Relaxed surfaces of MgB (R-3m)

Miller indices refer to the conventional cell with roughly a = 3.1 Å, c = 18.0 Å. A slab's termination, or an adsorbate's site, needn't be the most stable one. Unless it was free, the lattice is the bulk crystal's, which may come from another functional.

A (0001) slab with Mg2 beyond the crystal's formula (4 B and 6 Mg atoms), relaxed in r2SCAN+rVV10:
10
Lattice="3.1196 0 0 -1.5598 2.7016 0 0 0 28.8995" pbc="T T F"
Mg 0 0 7.128
Mg 0 1.801 9.801
B 0 0 11.457
B 1.56 0.901 11.472
Mg 0 1.801 13.127
Mg 1.56 0.901 15.772
B 0 0 17.443
B 0 1.801 17.428
Mg 1.56 0.901 19.099
Mg 0 0 21.772

A (0001) slab (4 B and 4 Mg atoms), relaxed in r2SCAN+rVV10:
8
Lattice="3.1196 0 0 -1.5598 2.7016 0 0 0 23.6065" pbc="T T F"
Mg 0 0 7.147
B 1.56 0.901 8.81
B 0 1.801 8.808
Mg 0 0 10.477
Mg 0 1.801 13.129
B 0 0 14.798
B 1.56 0.901 14.797
Mg 0 1.801 16.459

A (0001) slab with Mg6 beyond the crystal's formula (4 B and 10 Mg atoms), relaxed in r2SCAN+rVV10:
14
Lattice="3.1196 0 0 0 5.4032 0 0 0 29.573" pbc="T T F"
Mg 1.56 0.082 7.953
Mg 1.56 2.687 10.306
Mg 0 5.383 10.583
Mg 0 1.813 13.115
Mg 1.56 4.491 13.145
B 1.56 0.904 14.801
B 1.56 2.698 14.768
B 0 3.606 14.805
B 0 5.399 14.772
Mg 0 1.813 16.428
Mg 1.56 4.491 16.458
Mg 1.56 0.921 18.99
Mg 0 3.617 19.267
Mg 0 0.818 21.62

A (0001) slab (6 B and 6 Mg atoms), relaxed in r2SCAN+rVV10:
12
Lattice="3.1196 0 0 -1.5598 2.7016 0 0 0 29.573" pbc="T T F"
Mg 0 0 7.133
B 1.56 0.901 8.797
B 0 1.801 8.806
Mg 0 0 10.468
Mg 0 1.801 13.127
B 0 0 14.785
B 1.56 0.901 14.788
Mg 0 1.801 16.446
Mg 1.56 0.901 19.105
B 0 0 20.776
B 0 1.801 20.767
Mg 1.56 0.901 22.44

A (10-14) slab (14 B and 14 Mg atoms), relaxed in r2SCAN+rVV10:
28
Lattice="3.1196 0 0 0 6.9696 0 0 0 28.9715" pbc="T T F"
Mg 1.56 1.468 7.077
B 0 3.276 7.381
Mg 0 5.633 7.775
B 1.56 3.7 7.865
B 1.56 4.705 9.494
Mg 0 2.726 9.656
Mg 1.56 0.059 10.152
B 0 5.12 10.205
B 0 6.055 11.786
Mg 1.56 4.155 11.893
Mg 0 1.432 12.484
B 1.56 6.506 12.545
B 1.56 0.472 14.097
Mg 0 5.543 14.186
Mg 1.56 2.823 14.786
B 0 0.925 14.874
B 0 1.86 16.426
Mg 1.56 6.934 16.488
Mg 0 4.21 17.078
B 1.56 2.311 17.185
Mg 0 1.337 18.82
B 1.56 3.245 18.767
Mg 1.56 5.639 19.315
B 0 3.661 19.478
B 0 4.666 21.106
Mg 1.56 2.733 21.197
B 1.56 5.089 21.59
Mg 0 6.898 21.895

A (2 1 -3 10) slab (24 B and 24 Mg atoms), relaxed in r2SCAN+rVV10:
48
Lattice="6.9696 0 0 -1.3963 8.1346 0 0 0 24.664" pbc="T T F"
Mg 2.826 4.007 7.344
Mg -0.218 2.411 7.389
B 4.751 7.273 7.531
B 4.744 5.678 7.822
B 5.094 4.02 8.068
Mg 2.589 7.041 8.247
Mg 0.072 5.353 8.325
B 6.123 0.374 8.62
Mg 4.172 1.94 8.97
B 5.163 6.855 9.091
Mg 1.472 0.278 9.273
B 6.017 3.454 9.505
B 6.495 1.726 9.738
Mg 1.42 3.235 10.148
Mg 4.126 4.885 10.109
B -0.901 6.416 10.453
B -0.46 4.695 10.718
Mg 4.13 7.921 10.985
Mg 1.427 6.214 11.066
B 0.469 1.276 11.278
B -0.463 7.698 11.598
Mg 5.541 2.74 11.801
Mg 2.82 1.098 11.934
B 0.48 4.257 12.196
B 0.917 2.562 12.469
Mg 5.546 5.722 12.73
Mg 2.825 4.079 12.863
B 0.463 7.256 13.066
B 0.928 5.543 13.386
Mg -0.03 0.605 13.598
Mg 2.84 7.033 13.679
B 1.856 2.125 13.946
B 2.297 0.404 14.211
Mg -0.023 3.584 14.516
Mg 4.24 1.934 14.555
B 1.871 5.094 14.926
B 2.349 3.366 15.159
Mg -0.076 6.542 15.391
B 1.806 8.099 15.573
Mg 4.194 4.879 15.694
B 2.243 6.446 16.044
Mg 1.324 1.466 16.339
Mg 4.381 7.913 16.417
B 3.272 2.799 16.596
B 3.622 1.141 16.842
B 2.219 7.681 17.133
Mg 5.54 2.813 17.32
Mg 1.615 4.408 17.275

A (01-12) slab (12 B and 12 Mg atoms), relaxed in r2SCAN+rVV10:
24
Lattice="3.1196 0 0 0 6.2324 0 0 0 28.8786" pbc="T T F"
Mg 0 1.251 6.815
B 1.56 6.032 7.763
B 0 5.733 8.387
Mg 1.56 3.844 8.712
Mg 1.56 0.883 9.816
B 0 5.175 10.156
B 1.56 4.927 10.968
Mg 0 3.091 11.371
Mg 0 0.036 12.346
B 1.56 4.423 12.725
B 0 4.157 13.578
Mg 1.56 2.299 13.951
Mg 1.56 5.482 14.928
B 0 3.624 15.301
B 1.56 3.357 16.154
Mg 0 1.512 16.532
Mg 0 4.69 17.508
B 1.56 2.853 17.911
B 0 2.605 18.722
Mg 1.56 0.665 19.063
Mg 1.56 3.937 20.167
B 0 2.047 20.492
B 1.56 1.748 21.115
Mg 0 0.297 22.064

A (0 1 -1 11) slab (16 B and 16 Mg atoms), relaxed in r2SCAN+rVV10:
32
Lattice="3.1196 0 0 1.5598 11.564 0 0 0 25.5274" pbc="T T F"
Mg 3.12 8.443 7.181
B 3.12 10.71 7.918
B 1.56 10.074 8.125
Mg 3.12 0.876 8.406
Mg 1.56 6.05 8.466
B 1.56 8.404 9.082
B 3.12 7.699 9.507
Mg 3.12 3.705 9.889
Mg 3.12 10.074 10.166
B 3.12 6.113 10.396
B 1.56 5.343 10.831
Mg 1.56 1.402 11.349
Mg 1.56 7.73 11.433
B 1.56 3.801 11.771
B 3.12 3.037 12.254
Mg 3.12 5.422 12.733
Mg 1.56 10.728 12.795
B 3.12 1.549 13.273
B 1.56 0.784 13.756
Mg 3.12 8.419 14.095
Mg 1.56 3.183 14.178
B 3.12 10.807 14.697
B 1.56 10.036 15.132
Mg 1.56 6.075 15.362
Mg 3.12 0.88 15.639
B 1.56 8.45 16.021
B 3.12 7.746 16.446
Mg 3.12 3.709 17.122
Mg 3.12 10.099 17.062
B 3.12 6.076 17.403
B 1.56 5.44 17.609
Mg 1.56 7.707 18.346

A (1 0 -1 10) slab (14 B and 14 Mg atoms), relaxed in r2SCAN+rVV10:
28
Lattice="3.1196 0 0 0 10.8026 0 0 0 24.5485" pbc="T T F"
Mg 0 0.857 7.146
B 0 9.365 7.782
B 1.56 9.97 8.012
Mg 1.56 7.597 8.24
Mg 1.56 3.203 8.549
B 1.56 0.815 9.038
B 0 1.491 9.501
Mg 0 5.477 10.118
Mg 0 9.881 10.059
B 0 3.049 10.465
B 1.56 3.786 10.962
Mg 1.56 1.368 11.409
Mg 1.56 7.664 11.679
B 1.56 5.265 12.002
B 0 5.996 12.547
Mg 0 3.597 12.869
Mg 0 9.893 13.139
B 0 7.474 13.586
B 1.56 8.212 14.084
Mg 1.56 5.783 14.43
Mg 1.56 1.38 14.49
B 1.56 9.769 15.047
B 0 10.446 15.51
Mg 0 8.057 16
Mg 0 3.663 16.308
B 0 1.29 16.536
B 1.56 1.896 16.766
Mg 1.56 10.404 17.403

A (01-15) slab (14 B and 14 Mg atoms), relaxed in r2SCAN+rVV10:
28
Lattice="3.1196 0 0 1.5598 7.4749 0 0 0 27.9732" pbc="T T F"
Mg 3.12 3.835 7.189
B 1.56 2.018 7.353
Mg 3.12 7.106 7.547
B 3.12 1.514 7.791
B 3.12 0.346 9.328
Mg 1.56 2.301 9.673
Mg 1.56 5.422 9.714
B 3.12 7.331 9.996
B 3.12 6.26 11.475
Mg 3.12 0.649 11.767
Mg 3.12 3.859 11.914
B 1.56 5.719 12.17
B 1.56 4.639 13.627
Mg 3.12 6.512 13.907
Mg 1.56 2.232 14.066
B 3.12 4.104 14.346
B 3.12 3.024 15.803
Mg 1.56 4.884 16.059
Mg 3.12 0.619 16.207
B 1.56 2.483 16.498
B 1.56 1.412 17.977
Mg 3.12 3.321 18.259
Mg 3.12 6.442 18.301
B 3.12 0.923 18.645
B 1.56 7.229 20.183
Mg 1.56 1.638 20.426
B 3.12 6.725 20.62
Mg 1.56 4.908 20.784

A (2 1 -3 13) slab (26 B and 26 Mg atoms), relaxed in r2SCAN+rVV10:
52
Lattice="7.6359 0 0 1.9117 8.0291 0 0 0 24.7046" pbc="T T F"
Mg 8.403 7.657 7.162
B 6.915 4.911 7.441
Mg 3.853 2.656 7.543
B 6.303 3.438 7.76
B 6.025 1.765 7.974
Mg 0.731 2.264 8.002
Mg 4.907 5.548 8.385
B 7.44 6.023 8.538
Mg 1.973 4.98 8.862
B 7.265 4.316 8.967
Mg 4.397 0.209 9.169
B 6.796 0.839 9.303
B 8.468 7.087 9.545
Mg 3.193 7.723 9.682
Mg 5.677 2.887 10.123
B 8.093 3.519 10.213
B 7.848 1.757 10.444
Mg 2.582 2.415 10.551
Mg 6.968 5.649 10.951
B 1.693 6.265 10.961
B 1.498 4.505 11.274
Mg 3.846 5.142 11.359
Mg 6.328 0.31 11.683
B 1.065 0.951 11.798
B 2.743 7.218 12.055
Mg 5.114 7.88 12.164
Mg 7.62 3.026 12.54
B 2.354 3.689 12.649
B 2.121 1.927 12.907
Mg 4.494 2.567 13.021
Mg 8.887 5.764 13.346
B 3.6 6.402 13.43
B 3.405 4.642 13.744
Mg 5.766 5.258 13.754
Mg 0.605 0.463 14.154
B 2.974 1.12 14.26
B 4.641 7.387 14.492
Mg 7.057 8.02 14.582
Mg 1.905 3.183 15.022
B 4.265 3.82 15.16
B 4.026 2.039 15.402
Mg 6.425 2.669 15.536
B 5.469 6.591 15.737
Mg 3.125 5.927 15.843
B 5.293 4.884 16.167
Mg 7.826 5.359 16.32
Mg 2.455 0.614 16.703
B 4.797 1.113 16.731
B 6.431 7.469 16.944
Mg 6.969 0.222 17.162
B 5.819 5.995 17.264
Mg 4.33 3.25 17.543

A (0 2 -2 19) slab (28 B and 28 Mg atoms), relaxed in r2SCAN+rVV10:
56
Lattice="3.1196 0 0 1.5598 20.8604 0 0 0 25.543" pbc="T T F"
Mg 3.12 9.342 7.202
B 3.12 11.653 7.779
Mg 3.118 18.675 7.885
B 1.56 11.031 8.032
Mg 1.56 13.41 8.143
B 1.559 0.122 8.498
Mg 1.56 7.053 8.629
B 1.559 20.377 8.73
Mg 3.119 1.889 8.918
B 1.56 9.437 9.096
Mg 1.559 16.366 9.392
B 3.12 8.758 9.566
B 1.559 18.76 9.797
Mg 3.12 11.169 10.065
Mg 3.12 4.79 10.204
B 3.119 18.09 10.27
B 3.12 7.226 10.543
Mg 3.119 20.505 10.783
B 1.56 6.482 11.025
Mg 3.119 14.165 11.018
B 3.119 16.589 11.316
Mg 1.56 8.91 11.48
Mg 1.56 2.594 11.796
B 1.559 15.86 11.815
B 1.56 5.009 12.079
Mg 1.559 18.267 12.186
B 3.12 4.289 12.621
Mg 1.56 12.025 12.622
Mg 3.12 6.696 12.921
B 1.559 14.433 12.922
Mg 3.12 0.454 13.357
B 3.119 13.712 13.464
B 3.12 2.861 13.728
Mg 3.119 16.127 13.748
Mg 3.119 9.812 14.063
B 1.56 2.132 14.227
Mg 1.56 4.557 14.525
B 3.119 12.239 14.518
Mg 3.12 19.077 14.76
B 1.56 11.496 15
B 1.56 0.631 15.273
Mg 1.559 13.932 15.339
Mg 1.56 7.552 15.478
B 1.561 20.822 15.746
B 1.56 9.963 15.978
Mg 3.12 2.355 16.151
B 3.119 9.284 16.447
Mg 1.56 16.832 16.625
B 1.561 19.205 16.813
Mg 3.119 11.668 16.914
B 3.12 18.599 17.045
Mg 3.119 5.312 17.401
B 3.119 7.69 17.511
Mg 1.561 0.047 17.658
B 1.56 7.068 17.764
Mg 1.56 9.38 18.341

A (2 0 -2 17) slab (26 B and 26 Mg atoms), relaxed in r2SCAN+rVV10:
52
Lattice="3.1196 0 0 -1.5598 19.4105 0 0 0 25.2429" pbc="T T F"
Mg 0 1 7.131
B 1.56 18.068 7.559
B 0 18.676 7.842
Mg -0.001 11.765 7.946
Mg 0 16.29 7.891
B -0.001 9.425 8.426
Mg 1.56 3.223 8.719
B 1.559 10.004 8.684
Mg 1.559 7.624 8.788
B 1.56 0.802 8.997
B 0 1.437 9.528
Mg 1.56 13.981 9.584
B 1.56 11.571 9.843
Mg 1.559 18.402 9.866
B -0.001 12.187 10.382
Mg 0 5.348 10.461
B 0 2.901 10.621
Mg -0.001 9.733 10.738
B 1.56 3.597 11.169
Mg 0 16.055 11.305
Mg 1.56 1.155 11.415
B 0 13.622 11.513
B 1.56 14.316 12.059
Mg 1.56 7.404 12.187
B 1.56 4.989 12.321
Mg 1.56 11.886 12.285
B 0 5.665 12.922
Mg 1.56 18.179 12.957
Mg 0 3.25 13.055
B 1.56 15.748 13.184
B 0 16.442 13.73
Mg 0 9.499 13.828
Mg 0 14.01 13.938
B 0 7.057 14.074
Mg 1.56 0.921 14.505
B 1.56 7.753 14.622
Mg 1.56 5.306 14.782
B 0.001 17.877 14.861
Mg 1.56 11.662 15.377
B 1.56 18.493 15.4
B 1.56 9.217 15.714
Mg 1.56 16.083 15.659
B 0 9.852 16.245
Mg 0.001 3.03 16.455
Mg 0 7.431 16.524
B 0.001 0.649 16.559
B 1.561 1.229 16.817
Mg 0.001 18.299 17.297
B 0 11.389 17.401
Mg 0 13.774 17.352
B 1.56 11.997 17.684
Mg 1.56 9.654 18.112

A (1 2 -3 14) slab (26 B and 26 Mg atoms), relaxed in r2SCAN+rVV10:
52
Lattice="7.6359 0 0 0 8.2536 0 0 0 24.431" pbc="T T F"
Mg 3.039 1.166 7.11
B 3.916 6.38 7.437
Mg 6.306 3.458 7.581
B 4.085 4.796 7.747
Mg 1.774 4.074 7.905
B 3.971 3.11 7.954
Mg 5.982 6.529 8.424
B 3.571 7.583 8.5
Mg 1.209 7.111 8.785
B 3.275 5.874 8.885
Mg 5.143 1.229 9.205
B 2.973 2.388 9.265
B 2.767 0.605 9.479
Mg 0.597 1.769 9.526
Mg 4.492 4.124 10.112
B 2.275 5.291 10.123
B 2.097 3.519 10.353
Mg 7.579 4.706 10.38
B 1.697 0.003 10.866
Mg 3.838 7.102 10.913
B 1.452 6.495 11.166
Mg 6.961 7.666 11.174
Mg 3.209 1.766 11.643
B 1.056 2.938 11.679
B 0.854 1.174 11.931
Mg 6.344 2.36 11.962
Mg 2.545 4.715 12.469
B 0.398 5.901 12.5
B 0.197 4.137 12.752
Mg 5.68 5.308 12.788
B 7.436 0.579 13.265
Mg 1.927 7.662 13.257
Mg 5.05 8.226 13.518
B 7.191 7.071 13.565
Mg 1.309 2.369 14.051
B 6.791 3.556 14.078
B 6.614 1.784 14.308
Mg 4.396 2.95 14.319
Mg 0.655 5.306 14.905
B 6.121 6.469 14.952
B 5.915 4.686 15.166
Mg 3.746 5.846 15.226
B 5.614 1.201 15.546
Mg 0.043 8.217 15.646
B 5.318 7.745 15.931
Mg 2.907 0.545 16.007
Mg 7.114 3.001 16.526
B 4.918 3.964 16.477
B 4.804 2.279 16.684
Mg 2.582 3.617 16.85
B 4.973 0.694 16.994
Mg 5.85 5.909 17.321

A (02-27) slab (18 B and 18 Mg atoms), relaxed in r2SCAN+rVV10:
36
Lattice="3.1196 0 0 1.5598 13.4957 0 0 0 24.7132" pbc="T T F"
Mg 3.12 1.05 6.668
B 3.119 12.95 7.343
B 1.56 12.541 7.914
Mg 3.12 10.654 7.965
Mg 3.119 7.465 8.157
B 1.559 5.703 8.608
Mg 1.56 3.361 9.069
B 3.119 5.272 9.113
Mg 1.559 0.205 9.554
B 1.56 11.707 9.57
B 3.119 11.336 10.336
Mg 1.56 9.423 10.386
B 3.12 4.379 10.792
Mg 1.56 6.368 10.847
Mg 3.12 2.099 11.547
B 1.559 4.006 11.519
Mg 1.56 12.421 11.91
B 3.12 10.549 11.972
B 1.56 10.133 12.741
Mg 3.12 8.261 12.803
B 1.56 3.18 13.195
Mg 3.12 5.087 13.167
Mg 1.56 0.818 13.866
B 3.119 2.807 13.921
Mg 3.12 11.259 14.327
B 1.56 9.346 14.377
B 3.12 8.975 15.143
Mg 1.56 6.981 15.159
B 3.12 1.914 15.6
Mg 1.56 3.825 15.644
B 1.56 1.483 16.105
Mg 1.56 13.217 16.556
Mg 1.56 10.028 16.748
B 3.12 8.141 16.8
B 1.56 7.732 17.37
Mg 3.12 6.136 18.046

A (0001) slab (4 B and 4 Mg atoms), relaxed in RPBE:
8
Lattice="3.1196 0 0 -1.5598 2.7016 0 0 0 23.6415" pbc="T T F"
Mg 0 0 7.068
B 1.56 0.901 8.775
B 0 1.801 8.774
Mg 0 0 10.475
Mg 0 1.801 13.166
B 0 0 14.867
B 1.56 0.901 14.866
Mg 0 1.801 16.573

A (0001) slab with O added as an adsorbate (12 B, 12 Mg and 1 O atoms), relaxed in RPBE with the first 12 atoms held:
25
Lattice="0 5.4032 0 -4.6793 2.7016 0 0 0 23.6415" pbc="T T F"
Mg 0 0 5.818
Mg -1.56 2.702 5.818
Mg -3.12 5.403 5.818
B -1.56 0.901 7.525
B -3.12 1.801 7.524
B 0 1.801 7.524
B -3.12 3.602 7.525
B 0 3.602 7.525
B -1.56 4.503 7.524
Mg 0 0 9.225
Mg -1.56 2.702 9.225
Mg -3.12 5.403 9.225
Mg -3.112 1.797 11.949
Mg -4.661 4.499 11.949
Mg -1.547 4.489 11.949
B -1.545 0.892 13.56
B -4.663 2.692 13.646
B -1.546 2.696 13.646
B -3.107 5.394 13.646
B -3.105 3.594 13.728
B -4.665 6.295 13.728
Mg -2.992 1.728 15.408
Mg -0.095 1.728 15.406
Mg -1.544 4.622 15.406
O -1.541 0.89 16.446

A (0001) slab with CO added as an adsorbate (12 B, 1 C, 12 Mg and 1 O atoms), relaxed in RPBE with the first 12 atoms held:
26
Lattice="0 5.4032 0 -4.6793 2.7016 0 0 0 23.6415" pbc="T T F"
Mg 0 0 5.818
Mg -1.56 2.702 5.818
Mg -3.12 5.403 5.818
B -1.56 0.901 7.525
B -3.12 1.801 7.524
B 0 1.801 7.524
B -3.12 3.602 7.525
B 0 3.602 7.525
B -1.56 4.503 7.524
Mg 0 0 9.225
Mg -1.56 2.702 9.225
Mg -3.12 5.403 9.225
Mg -3.133 1.809 11.945
Mg -0.015 1.812 11.945
Mg -1.577 4.51 11.945
B -0.016 0.009 13.626
B -1.576 2.711 13.632
B -3.135 5.412 13.632
B -1.571 0.907 13.655
B -3.141 3.608 13.655
B -0.016 3.617 13.655
Mg -3.133 1.809 15.356
Mg -0.016 1.814 15.356
Mg -1.579 4.51 15.355
C -0.022 5.408 17.038
O -0.021 5.407 18.216

A (0001) slab with CO added as an adsorbate (12 B, 1 C, 12 Mg and 1 O atoms), relaxed in RPBE with the first 12 atoms held:
26
Lattice="0 5.4032 0 -4.6793 2.7016 0 0 0 23.6415" pbc="T T F"
Mg 0 0 5.818
Mg -1.56 2.702 5.818
Mg -3.12 5.403 5.818
B -1.56 0.901 7.525
B -3.12 1.801 7.524
B 0 1.801 7.524
B -3.12 3.602 7.525
B 0 3.602 7.525
B -1.56 4.503 7.524
Mg 0 0 9.225
Mg -1.56 2.702 9.225
Mg -3.12 5.403 9.225
Mg -3.119 1.805 11.926
Mg -4.679 4.506 11.929
Mg -1.559 4.507 11.926
B -1.56 0.903 13.649
B -4.679 2.704 13.646
B -1.56 2.706 13.643
B -3.118 3.605 13.646
B -3.118 5.407 13.64
B -4.679 6.309 13.642
Mg -4.676 4.511 15.301
Mg -3.121 1.801 15.36
Mg -1.561 4.503 15.36
C -0.088 1.652 17.516
O -0.112 1.61 18.669

A (0001) slab with N added as an adsorbate (12 B, 12 Mg and 1 N atoms), relaxed in RPBE with the first 12 atoms held:
25
Lattice="0 5.4032 0 -4.6793 2.7016 0 0 0 23.6415" pbc="T T F"
Mg 0 0 5.818
Mg -1.56 2.702 5.818
Mg -3.12 5.403 5.818
B -1.56 0.901 7.525
B -3.12 1.801 7.524
B 0 1.801 7.524
B -3.12 3.602 7.525
B 0 3.602 7.525
B -1.56 4.503 7.524
Mg 0 0 9.225
Mg -1.56 2.702 9.225
Mg -3.12 5.403 9.225
Mg -3.115 1.799 11.935
Mg -4.667 4.5 11.935
Mg -1.552 4.493 11.935
B -1.55 0.895 13.623
B -4.659 2.69 13.609
B -1.55 2.709 13.609
B -3.121 5.391 13.609
B -3.11 3.597 13.673
B -4.67 6.298 13.673
Mg -3.051 1.762 15.354
Mg -0.047 1.762 15.353
Mg -1.549 4.563 15.353
N -1.548 0.894 16.344
